Relaxed structures from a DFT study of these cases:
- the reaction Zr(Me2amd)2* + H(Me2amd)(g) → Zr(Me2amd)3* + H* (on O) (Me2amd = N,N'-dimethylacetamidinate) at a top Zr atom (originally bonded to 6 O) on bare monoclinic ZrO2(-111)
- a top Zr atom (originally bonded to 6 O) carrying 2 Me2amd (the surface has 2 H on its O atoms; Me2amd = N,N'-dimethylacetamidinate) on bare monoclinic ZrO2(-111)
- a top Zr atom (originally bonded to 6 O) carrying 3 Me2amd (the surface has 3 H on its O atoms; Me2amd = N,N'-dimethylacetamidinate) on bare monoclinic ZrO2(-111)

They can include metastable forms and reference structures, such as a clean host or a free molecule. Learned potentials proposed many of the starting structures, and made any amorphous part.

A slab (C12H30N6O72Zr36), relaxed in r2SCAN+rVV10 with the first 36 atoms held:
156
Lattice="11.9703 0 0 -4.9808 11.1149 0 0 0 27.5" pbc="T T F"
O 8.003 3.232 6
O 2.352 6.937 6
O -3.298 10.642 6
O 10.682 0.442 6.446
O 5.031 4.147 6.446
O -0.619 7.852 6.446
O 4.436 0.532 6.537
O -1.214 4.237 6.537
O 5.106 7.942 6.537
O 8.232 0.659 6.926
Zr 9.528 2.347 6.899
O 2.582 4.364 6.926
Zr 3.877 6.052 6.899
O -3.069 8.069 6.926
Zr -1.773 9.757 6.899
O 1.8 2.027 7.142
O 8.12 5.732 7.142
O 2.47 9.437 7.142
Zr 3.832 2.599 7.155
Zr -1.819 6.304 7.155
Zr 4.501 10.009 7.155
Zr 6.307 0.128 7.431
Zr 0.589 0.353 7.428
Zr 0.657 3.833 7.431
Zr 6.909 4.058 7.428
Zr 6.976 7.538 7.431
Zr 1.258 7.763 7.428
O 5.876 2.143 7.948
O 0.226 5.848 7.948
O 6.546 9.553 7.948
O -0.562 2.257 8.149
O 5.758 5.962 8.149
O 0.108 9.667 8.149
O 8.593 3.098 8.498
O 2.943 6.803 8.498
O -2.708 10.508 8.498
O 3.766 2.982 9.135
O -1.871 6.681 9.138
O 4.445 10.361 9.136
O 6.69 0.208 9.511
O 1.04 3.919 9.507
O 7.378 7.623 9.514
O 0.248 0.306 9.721
O 0.916 7.725 9.732
O 6.565 4.014 9.751
Zr 5.546 2.075 10.048
Zr 6.212 9.459 10.03
Zr -0.114 5.778 10.083
O 4.236 0.48 10.155
O -1.395 4.161 10.221
O 4.925 7.867 10.19
Zr -0.278 2.294 10.259
Zr 6.061 5.996 10.298
Zr 0.379 9.701 10.279
Zr 2.966 7.274 10.502
Zr -2.693 11.061 10.495
O 9.737 1.715 10.591
Zr 8.611 3.594 10.557
O 4.118 5.419 10.643
O -1.558 9.161 10.644
Zr 8.439 0.166 10.755
Zr 2.768 3.849 10.772
Zr -2.819 7.528 10.774
O 1.711 1.938 11.112
O 8.14 5.595 11.091
O 2.471 9.287 11.066
O 7.282 1.978 11.299
O 1.662 5.699 11.291
O -3.998 9.413 11.303
O 5.246 10.327 11.643
O 4.476 2.861 11.65
O -1.107 6.624 11.664
O -0.346 2.69 12.336
O 6.185 6.595 12.297
O 0.473 10.332 12.287
O 2.601 0.009 12.607
H -1.2 3.035 12.66
O 8.918 3.609 12.699
O 3.333 7.372 12.66
O 8.114 0.059 12.84
O 2.431 3.82 12.903
O -3.127 7.499 12.914
Zr 2.231 9.214 13.204
O 0.874 7.723 13.267
Zr -3.575 9.527 13.346
O 6.497 3.919 13.351
Zr 7.879 5.507 13.361
Zr 1.345 1.972 13.471
Zr 7.71 2.138 13.483
Zr 2.086 5.862 13.502
Zr 4.523 3.331 13.588
Zr 5.255 10.598 13.606
Zr -1.079 7.134 13.71
O 0.278 0.193 13.789
Zr -0.6 11.075 13.766
Zr 5.233 7.204 13.897
O 6.514 8.92 13.94
O 5.772 1.554 13.951
O 0.176 5.371 13.975
O 4.067 5.324 14.147
O -1.685 9.25 14.212
O 9.536 1.296 14.341
O 4.008 9.137 14.349
O 3.285 1.765 14.353
O -2.301 5.592 14.523
O 6.72 6.27 14.818
O 1.049 10.079 14.884
O 0.433 2.883 14.957
H 9.926 1.852 15.081
H 1.573 10.729 15.366
Zr -0.796 4.414 15.479
H 6.06 4.184 15.625
N 2.062 6.769 15.683
N 7.759 2.991 15.793
N -0.226 7.31 15.868
H 3.908 5.909 16.148
H 5.724 2.562 16.323
C 6.436 3.397 16.283
C 1.039 7.401 16.282
N 9.945 2.6 16.442
H -2.219 7.671 16.355
H 3.881 7.674 16.367
C 3.297 6.745 16.474
H -1.175 9.069 16.599
C 8.632 2.61 16.719
C -1.229 7.98 16.692
H -0.164 1.789 16.86
H 2.228 3.855 17.137
H 8.232 5.829 17.112
C 10.811 1.793 17.299
H 6.485 3.86 17.271
H 10.463 0.754 17.371
N 0.305 4.564 17.388
N -1.791 5.225 17.424
H 2.331 8.672 17.448
H 3.112 6.611 17.542
C 1.331 8.25 17.501
H 0.62 9.066 17.58
H -1.149 7.705 17.747
C 1.527 4.055 17.948
C 8.908 5.641 17.949
H 8.447 1.033 18.129
C 8.195 2.096 18.07
C -0.734 4.944 18.146
H 7.129 2.197 18.241
H 10.883 2.19 18.32
H 1.265 7.656 18.419
H 1.382 3.111 18.494
H 8.975 6.568 18.535
H 2.003 4.765 18.638
H 8.441 4.883 18.593
H 8.739 2.586 18.88
C -0.657 5.005 19.643
H -0.342 4.041 20.049
H 0.094 5.736 19.953
H -1.614 5.28 20.082

A slab (C12H30N6O72Zr36), relaxed in r2SCAN+rVV10 with the first 36 atoms held:
156
Lattice="11.9703 0 0 -4.9808 11.1149 0 0 0 27.5" pbc="T T F"
O 8.003 3.232 6
O 2.352 6.937 6
O -3.298 10.642 6
O 10.682 0.442 6.446
O 5.031 4.147 6.446
O -0.619 7.852 6.446
O 4.436 0.532 6.537
O -1.214 4.237 6.537
O 5.106 7.942 6.537
O 8.232 0.659 6.926
Zr 9.528 2.347 6.899
O 2.582 4.364 6.926
Zr 3.877 6.052 6.899
O -3.069 8.069 6.926
Zr -1.773 9.757 6.899
O 1.8 2.027 7.142
O 8.12 5.732 7.142
O 2.47 9.437 7.142
Zr 3.832 2.599 7.155
Zr -1.819 6.304 7.155
Zr 4.501 10.009 7.155
Zr 6.307 0.128 7.431
Zr 0.589 0.353 7.428
Zr 0.657 3.833 7.431
Zr 6.909 4.058 7.428
Zr 6.976 7.538 7.431
Zr 1.258 7.763 7.428
O 5.876 2.143 7.948
O 0.226 5.848 7.948
O 6.546 9.553 7.948
O -0.562 2.257 8.149
O 5.758 5.962 8.149
O 0.108 9.667 8.149
O 8.593 3.098 8.498
O 2.943 6.803 8.498
O -2.708 10.508 8.498
O 3.767 2.982 9.135
O -1.871 6.68 9.138
O 4.445 10.361 9.137
O 6.69 0.208 9.511
O 1.04 3.919 9.507
O 7.378 7.624 9.514
O 0.248 0.307 9.721
O 0.916 7.725 9.731
O 6.565 4.014 9.751
Zr 5.547 2.075 10.048
Zr 6.212 9.46 10.03
Zr -0.113 5.778 10.082
O 4.237 0.48 10.156
O -1.394 4.162 10.223
O 4.925 7.867 10.191
Zr -0.278 2.294 10.26
Zr 6.061 5.996 10.298
Zr 0.379 9.701 10.279
Zr 2.967 7.274 10.502
Zr -2.694 11.062 10.496
O 9.737 1.715 10.591
Zr 8.611 3.594 10.557
O 4.118 5.419 10.643
O -1.558 9.161 10.642
Zr 8.44 0.166 10.755
Zr 2.768 3.848 10.772
Zr -2.82 7.529 10.773
O 1.711 1.939 11.111
O 8.14 5.595 11.09
O 2.471 9.287 11.066
O 7.282 1.978 11.299
O 1.661 5.699 11.29
O -3.998 9.414 11.303
O 4.476 2.861 11.65
O 5.247 10.328 11.643
O -1.106 6.627 11.663
O -0.347 2.689 12.338
O 6.185 6.596 12.297
O 0.473 10.33 12.288
O 2.604 0.006 12.606
H -1.2 3.037 12.663
O 8.918 3.61 12.698
O 3.331 7.371 12.66
O 8.114 0.058 12.84
O 2.431 3.82 12.902
O -3.128 7.5 12.912
Zr 2.232 9.215 13.204
O 0.875 7.723 13.274
Zr -3.574 9.529 13.346
O 6.497 3.92 13.351
Zr 7.879 5.507 13.36
Zr 1.341 1.979 13.481
Zr 7.711 2.137 13.482
Zr 2.084 5.86 13.502
Zr 4.523 3.33 13.588
Zr 5.255 10.599 13.607
Zr -1.08 7.133 13.706
O 0.279 0.195 13.794
Zr -0.6 11.075 13.767
Zr 5.233 7.204 13.896
O 6.514 8.921 13.94
O 5.772 1.554 13.952
O 0.171 5.37 13.966
O 4.068 5.324 14.146
O -1.684 9.249 14.214
O 9.536 1.297 14.34
O 4.008 9.136 14.349
O 3.285 1.765 14.353
O -2.303 5.594 14.522
O 6.72 6.271 14.818
O 1.048 10.077 14.885
O 0.442 2.899 14.964
H 9.924 1.858 15.079
H 1.571 10.726 15.368
Zr -0.795 4.432 15.489
H 6.056 4.178 15.622
N 2.057 6.747 15.689
N 7.763 2.996 15.794
N -0.231 7.287 15.873
H 3.901 5.883 16.159
H 5.732 2.559 16.333
C 6.439 3.398 16.285
C 1.036 7.383 16.286
N 9.953 2.607 16.431
H 3.881 7.65 16.364
H -2.223 7.665 16.355
C 3.293 6.724 16.479
H -1.168 9.056 16.592
C 8.64 2.623 16.718
C -1.231 7.969 16.693
H -0.156 1.794 16.85
H 8.209 5.857 17.082
H 2.19 3.84 17.201
C 10.818 1.795 17.287
H 6.488 3.868 17.269
H 10.469 0.756 17.35
N 0.271 4.569 17.419
N -1.826 5.23 17.424
H 2.331 8.657 17.445
H 3.108 6.601 17.548
C 1.329 8.241 17.497
H 0.622 9.061 17.566
H -1.155 7.7 17.749
C 8.871 5.663 17.93
C 1.489 4.075 18.002
C 8.213 2.128 18.078
H 8.471 1.068 18.154
C -0.777 4.958 18.16
H 7.148 2.227 18.254
H 10.888 2.186 18.31
H 1.255 7.655 18.42
H 8.94 6.59 18.515
H 1.336 3.155 18.584
H 8.385 4.912 18.568
H 1.968 4.808 18.665
H 8.76 2.636 18.875
C -0.717 5.041 19.657
H 0.025 5.783 19.965
H -0.398 4.086 20.081
H -1.68 5.314 20.082

A slab (C12H30N6O72Zr36), relaxed in r2SCAN+rVV10 with the first 36 atoms held:
156
Lattice="11.9703 0 0 -4.9808 11.1149 0 0 0 27.5" pbc="T T F"
O 8.003 3.232 6
O 2.352 6.937 6
O -3.298 10.642 6
O 10.682 0.442 6.446
O 5.031 4.147 6.446
O -0.619 7.852 6.446
O 4.436 0.532 6.537
O -1.214 4.237 6.537
O 5.106 7.942 6.537
O 8.232 0.659 6.926
Zr 9.528 2.347 6.899
O 2.582 4.364 6.926
Zr 3.877 6.052 6.899
O -3.069 8.069 6.926
Zr -1.773 9.757 6.899
O 1.8 2.027 7.142
O 8.12 5.732 7.142
O 2.47 9.437 7.142
Zr 3.832 2.599 7.155
Zr -1.819 6.304 7.155
Zr 4.501 10.009 7.155
Zr 6.307 0.128 7.431
Zr 0.589 0.353 7.428
Zr 0.657 3.833 7.431
Zr 6.909 4.058 7.428
Zr 6.976 7.538 7.431
Zr 1.258 7.763 7.428
O 5.876 2.143 7.948
O 0.226 5.848 7.948
O 6.546 9.553 7.948
O -0.562 2.257 8.149
O 5.758 5.962 8.149
O 0.108 9.667 8.149
O 8.593 3.098 8.498
O 2.943 6.803 8.498
O -2.708 10.508 8.498
O 3.77 2.986 9.128
O -1.872 6.677 9.133
O 4.448 10.369 9.138
O 6.695 0.212 9.508
O 1.038 3.91 9.508
O 7.372 7.629 9.51
O 0.257 0.315 9.722
O 0.912 7.725 9.733
O 6.561 4.012 9.75
Zr 5.552 2.073 10.047
Zr 6.206 9.467 10.032
O 4.235 0.48 10.131
Zr -0.109 5.778 10.073
O -1.389 4.158 10.239
O 4.92 7.877 10.192
Zr -0.295 2.295 10.268
Zr 6.059 5.999 10.293
Zr 0.395 9.704 10.28
Zr 2.958 7.306 10.527
Zr -2.673 11.039 10.482
O 9.74 1.72 10.604
Zr 8.608 3.598 10.564
O 4.119 5.429 10.646
Zr 2.788 3.873 10.745
O -1.554 9.162 10.655
Zr 8.434 0.152 10.768
Zr -2.834 7.53 10.759
O 1.727 1.927 11.113
O 8.131 5.601 11.074
O 2.461 9.301 11.073
O 7.288 1.98 11.3
O 1.656 5.698 11.28
O -3.996 9.419 11.296
O 4.471 2.858 11.633
O -1.123 6.622 11.646
O 5.261 10.342 11.651
O 6.179 6.612 12.288
O 0.473 10.377 12.259
O -0.301 2.645 12.389
O 2.578 0.043 12.625
H -1.145 2.993 12.729
O 8.914 3.634 12.701
O 3.313 7.348 12.675
O 8.128 0.075 12.845
O 2.438 3.801 12.866
O -3.149 7.493 12.884
Zr 1.492 1.845 13.295
O 6.485 3.949 13.301
O 0.863 7.677 13.258
Zr 2.142 9.286 13.32
Zr -3.584 9.529 13.343
Zr 7.848 5.526 13.361
Zr 7.713 2.15 13.472
Zr 2.069 5.836 13.475
Zr 4.525 3.342 13.573
Zr 5.239 10.608 13.619
Zr -1.094 7.152 13.651
O 0.294 0.219 13.841
O 5.776 1.619 13.941
O 0.122 5.333 13.925
Zr 5.199 7.223 13.875
O 6.509 8.931 13.926
Zr -0.472 11.039 13.855
O 4.048 5.322 14.148
O -1.71 9.205 14.183
O 9.537 1.324 14.341
O 3.279 1.779 14.387
O 4.016 9.135 14.351
O -2.331 5.649 14.577
O 6.689 6.282 14.81
O 0.998 10.061 14.779
H 9.928 1.93 15.041
O 0.658 3.002 15.041
H 6 4.169 15.551
Zr -0.817 4.639 15.557
N 2.01 6.626 15.721
H 1.184 2.748 15.806
N 7.789 3.13 15.768
N -0.277 7.125 15.912
H 3.86 5.792 16.215
C 6.448 3.467 16.258
C 1.009 7.308 16.276
H 3.852 7.565 16.301
H 5.815 2.581 16.382
N 9.996 2.73 16.362
H -2.258 7.592 16.366
C 3.26 6.653 16.491
H -1.166 8.967 16.486
H -0.237 1.623 16.668
C 8.678 2.779 16.677
C -1.261 7.898 16.68
C 10.798 1.823 17.186
H 6.479 4.019 17.2
H 8.169 5.907 17.176
H 10.298 0.859 17.331
H 2.322 8.676 17.292
H 0.632 9.14 17.322
H 2.217 4.051 17.39
C 1.31 8.295 17.377
N 0.219 4.578 17.544
N -1.868 5.279 17.527
H 3.084 6.615 17.568
H -1.178 7.716 17.755
C 8.833 5.732 18.027
H 8.234 1.239 18.072
C 8.273 2.333 18.062
H -0.934 2.232 18.175
C 1.442 4.132 18.155
C -0.837 4.965 18.274
H 7.291 2.691 18.35
H 1.195 7.823 18.361
H 1.344 3.147 18.637
H 8.911 6.674 18.586
H 8.348 5 18.687
H 9.003 2.64 18.81
H 1.819 4.829 18.915
C -0.807 5.02 19.774
H -0.11 5.793 20.109
H -0.451 4.074 20.188
H -1.79 5.241 20.184

A slab (C12H30N6O72Zr36), relaxed in r2SCAN+rVV10 with the first 36 atoms held:
156
Lattice="11.9703 0 0 -4.9808 11.1149 0 0 0 27.5" pbc="T T F"
O 8.003 3.232 6
O 2.352 6.937 6
O -3.298 10.642 6
O 10.682 0.442 6.446
O 5.031 4.147 6.446
O -0.619 7.852 6.446
O 4.436 0.532 6.537
O -1.214 4.237 6.537
O 5.106 7.942 6.537
O 8.232 0.659 6.926
Zr 9.528 2.347 6.899
O 2.582 4.364 6.926
Zr 3.877 6.052 6.899
O -3.069 8.069 6.926
Zr -1.773 9.757 6.899
O 1.8 2.027 7.142
O 8.12 5.732 7.142
O 2.47 9.437 7.142
Zr 3.832 2.599 7.155
Zr -1.819 6.304 7.155
Zr 4.501 10.009 7.155
Zr 6.307 0.128 7.431
Zr 0.589 0.353 7.428
Zr 0.657 3.833 7.431
Zr 6.909 4.058 7.428
Zr 6.976 7.538 7.431
Zr 1.258 7.763 7.428
O 5.876 2.143 7.948
O 0.226 5.848 7.948
O 6.546 9.553 7.948
O -0.562 2.257 8.149
O 5.758 5.962 8.149
O 0.108 9.667 8.149
O 8.593 3.098 8.498
O 2.943 6.803 8.498
O -2.708 10.508 8.498
O 3.77 2.986 9.128
O -1.872 6.677 9.133
O 4.448 10.369 9.138
O 6.695 0.213 9.508
O 1.038 3.91 9.508
O 7.371 7.629 9.51
O 0.257 0.315 9.722
O 0.912 7.725 9.733
O 6.561 4.012 9.751
Zr 5.552 2.073 10.047
Zr 6.206 9.467 10.032
O 4.235 0.48 10.13
Zr -0.11 5.778 10.073
O -1.389 4.158 10.24
O 4.92 7.877 10.193
Zr -0.295 2.295 10.268
Zr 6.06 5.999 10.293
Zr 0.395 9.704 10.279
Zr 2.958 7.306 10.527
Zr -2.673 11.039 10.481
O 9.74 1.72 10.604
Zr 8.608 3.597 10.564
O 4.12 5.428 10.646
Zr 2.788 3.873 10.745
O -1.554 9.162 10.655
Zr 8.434 0.152 10.768
Zr -2.834 7.53 10.759
O 1.727 1.927 11.113
O 8.13 5.601 11.074
O 2.461 9.301 11.072
O 7.287 1.98 11.301
O 1.657 5.697 11.279
O -3.996 9.419 11.296
O 4.471 2.858 11.634
O -1.123 6.622 11.645
O 5.261 10.343 11.651
O 6.179 6.611 12.288
O 0.474 10.378 12.257
O -0.301 2.644 12.39
O 2.577 0.043 12.624
H -1.146 2.992 12.73
O 8.914 3.633 12.702
O 3.313 7.348 12.675
O 8.128 0.074 12.844
O 2.438 3.801 12.865
O -3.149 7.493 12.884
Zr 1.492 1.845 13.296
O 6.486 3.948 13.306
O 0.864 7.676 13.257
Zr 2.142 9.285 13.319
Zr -3.585 9.529 13.342
Zr 7.848 5.526 13.361
Zr 7.714 2.149 13.473
Zr 2.07 5.835 13.475
Zr 4.526 3.341 13.574
Zr 5.238 10.608 13.62
Zr -1.094 7.153 13.651
O 0.293 0.219 13.842
O 5.777 1.618 13.943
O 0.121 5.333 13.924
Zr 5.199 7.223 13.875
O 6.508 8.931 13.926
Zr -0.473 11.039 13.854
O 4.048 5.321 14.148
O -1.711 9.206 14.182
O 9.535 1.322 14.345
O 3.279 1.779 14.388
O 4.015 9.134 14.351
O -2.331 5.651 14.577
O 6.69 6.282 14.811
O 0.995 10.057 14.776
H 9.924 1.93 15.048
O 0.662 3.004 15.042
H 6.004 4.17 15.556
Zr -0.816 4.641 15.558
N 2.011 6.621 15.721
H 1.197 2.757 15.805
N 7.791 3.127 15.775
N -0.275 7.128 15.91
H 3.857 5.78 16.217
C 6.451 3.47 16.264
C 1.011 7.308 16.274
H 3.855 7.553 16.303
H 5.817 2.584 16.389
N 10.002 2.731 16.358
H -2.254 7.602 16.365
C 3.26 6.644 16.492
H -1.158 8.974 16.48
H -0.226 1.635 16.673
C 8.684 2.79 16.683
C -1.256 7.905 16.677
C 10.805 1.827 17.185
H 6.481 4.022 17.206
H 8.168 5.918 17.167
H 10.309 0.86 17.323
H 2.331 8.668 17.292
H 0.645 9.145 17.312
H 2.213 4.056 17.398
C 1.315 8.295 17.374
N 0.216 4.585 17.547
N -1.871 5.286 17.524
H 3.081 6.607 17.569
H -1.172 7.726 17.753
C 8.831 5.751 18.019
H 8.301 1.28 18.13
C 8.294 2.373 18.081
H -0.938 2.234 18.177
C 1.435 4.131 18.16
C -0.841 4.976 18.274
H 7.3 2.702 18.36
H 1.192 7.827 18.358
H 1.333 3.141 18.631
H 8.915 6.699 18.565
H 8.344 5.03 18.689
H 9.014 2.733 18.817
H 1.81 4.82 18.928
C -0.811 5.04 19.773
H -0.097 5.801 20.102
H -0.475 4.091 20.194
H -1.788 5.285 20.181

A slab (C12H30N6O72Zr36), relaxed in r2SCAN+rVV10 with the first 36 atoms held:
156
Lattice="11.9703 0 0 -4.9808 11.1149 0 0 0 27.5" pbc="T T F"
O 8.003 3.232 6
O 2.352 6.937 6
O -3.298 10.642 6
O 10.682 0.442 6.446
O 5.031 4.147 6.446
O -0.619 7.852 6.446
O 4.436 0.532 6.537
O -1.214 4.237 6.537
O 5.106 7.942 6.537
O 8.232 0.659 6.926
Zr 9.528 2.347 6.899
O 2.582 4.364 6.926
Zr 3.877 6.052 6.899
O -3.069 8.069 6.926
Zr -1.773 9.757 6.899
O 1.8 2.027 7.142
O 8.12 5.732 7.142
O 2.47 9.437 7.142
Zr 3.832 2.599 7.155
Zr -1.819 6.304 7.155
Zr 4.501 10.009 7.155
Zr 6.307 0.128 7.431
Zr 0.589 0.353 7.428
Zr 0.657 3.833 7.431
Zr 6.909 4.058 7.428
Zr 6.976 7.538 7.431
Zr 1.258 7.763 7.428
O 5.876 2.143 7.948
O 0.226 5.848 7.948
O 6.546 9.553 7.948
O -0.562 2.257 8.149
O 5.758 5.962 8.149
O 0.108 9.667 8.149
O 8.593 3.098 8.498
O 2.943 6.803 8.498
O -2.708 10.508 8.498
O 3.769 2.94 9.135
O -1.879 6.661 9.144
O 4.426 10.36 9.138
O 6.69 0.19 9.503
O 1.041 3.912 9.507
O 7.357 7.606 9.522
O 0.256 0.318 9.715
O 6.572 4.012 9.743
O 0.912 7.714 9.735
Zr 5.577 2.048 10.059
Zr -0.145 5.766 10.063
Zr 6.206 9.489 10.064
O -1.394 4.158 10.25
O 4.251 0.479 10.251
Zr -0.277 2.284 10.264
Zr 6.054 5.981 10.289
O 4.935 7.871 10.277
Zr 0.401 9.701 10.272
O 4.072 5.428 10.548
Zr 2.956 7.305 10.488
Zr -2.696 10.993 10.516
O 9.754 1.728 10.596
Zr 8.602 3.557 10.551
O -1.555 9.139 10.594
Zr 2.809 3.84 10.728
Zr 8.445 0.151 10.801
Zr -2.865 7.581 10.77
O 1.777 1.891 11.103
O 8.147 5.585 11.097
O 2.447 9.296 11.101
O 7.304 1.951 11.278
O 1.628 5.669 11.301
O -4.004 9.434 11.281
O 4.598 3 11.641
O 5.236 10.402 11.629
O -1.106 6.635 11.692
O -0.222 2.697 12.341
O 6.055 6.271 12.345
O 0.404 10.197 12.294
O 3.277 7.272 12.599
O 8.807 3.603 12.713
O -2.46 11.056 12.718
H -1.036 2.962 12.796
O -3.237 7.519 12.837
O 8.13 0.052 12.928
O 2.486 3.763 12.858
Zr 1.526 1.821 13.321
Zr 7.906 5.454 13.294
Zr 2.052 9.239 13.349
Zr 2.073 5.748 13.373
O 6.358 8.795 13.541
Zr 4.61 3.3 13.605
O 0.913 7.557 13.583
Zr -3.643 9.478 13.562
O 5.809 1.538 13.723
Zr 7.819 2.073 13.684
Zr -1.182 7.057 13.667
Zr 5.143 10.532 13.669
Zr 5.043 7.222 13.77
O 0.228 0.223 13.906
O 6.569 3.93 13.897
Zr -0.495 11.002 13.859
O -1.651 9.063 14.201
O 3.393 1.773 14.315
O 0.233 5.36 14.275
O 3.919 5.392 14.308
O 3.904 8.989 14.321
O 9.777 1.335 14.367
H 0.028 4.437 14.521
O -2.474 5.768 14.466
O 1.005 10.113 14.807
O 0.616 2.688 14.929
O 6.588 6.389 14.983
H 6.296 5.56 15.382
Zr -0.673 1.517 15.783
N 7.755 2.327 15.943
N 7.823 9.221 15.853
N 5.757 10.348 16.025
H -2.179 10.943 16.229
H 6.082 1.146 16.277
H 5.694 2.875 16.256
H -2.193 8.629 16.264
N 9.881 3.202 16.377
H 8.6 7.328 16.433
C 6.657 9.415 16.443
H 8.962 0.256 16.488
C 8.569 3.23 16.533
H -1.536 5.231 16.51
C 6.453 2.131 16.562
C -3.198 8.395 16.607
H 3.819 9.635 16.589
H 3.183 1.441 16.841
H -0.25 4.079 16.845
C 4.507 10.459 16.797
C 2.6 0.535 17.042
C -1.314 4.275 16.991
H 8.346 5.285 17.014
N 1.187 0.793 17.088
H 6.888 4.342 17.34
C 7.973 4.329 17.382
H 6.809 7.63 17.642
H 5.205 8.359 17.619
C 6.271 8.572 17.636
H 6.509 2.163 17.655
H -3.238 8.598 17.68
H 4.686 10.534 17.87
H 2.98 0.068 17.958
N 11.285 1.479 18.041
H -1.49 4.359 18.069
C 0.6 1.146 18.207
H 8.277 4.244 18.43
H 6.48 9.102 18.572
H 9.416 1.974 18.762
C 10.418 1.777 19.147
C 1.305 1.2 19.536
H 2.176 1.855 19.472
H 10.727 2.661 19.722
H 1.673 0.209 19.813
H 10.331 0.941 19.855
H 0.654 1.561 20.327
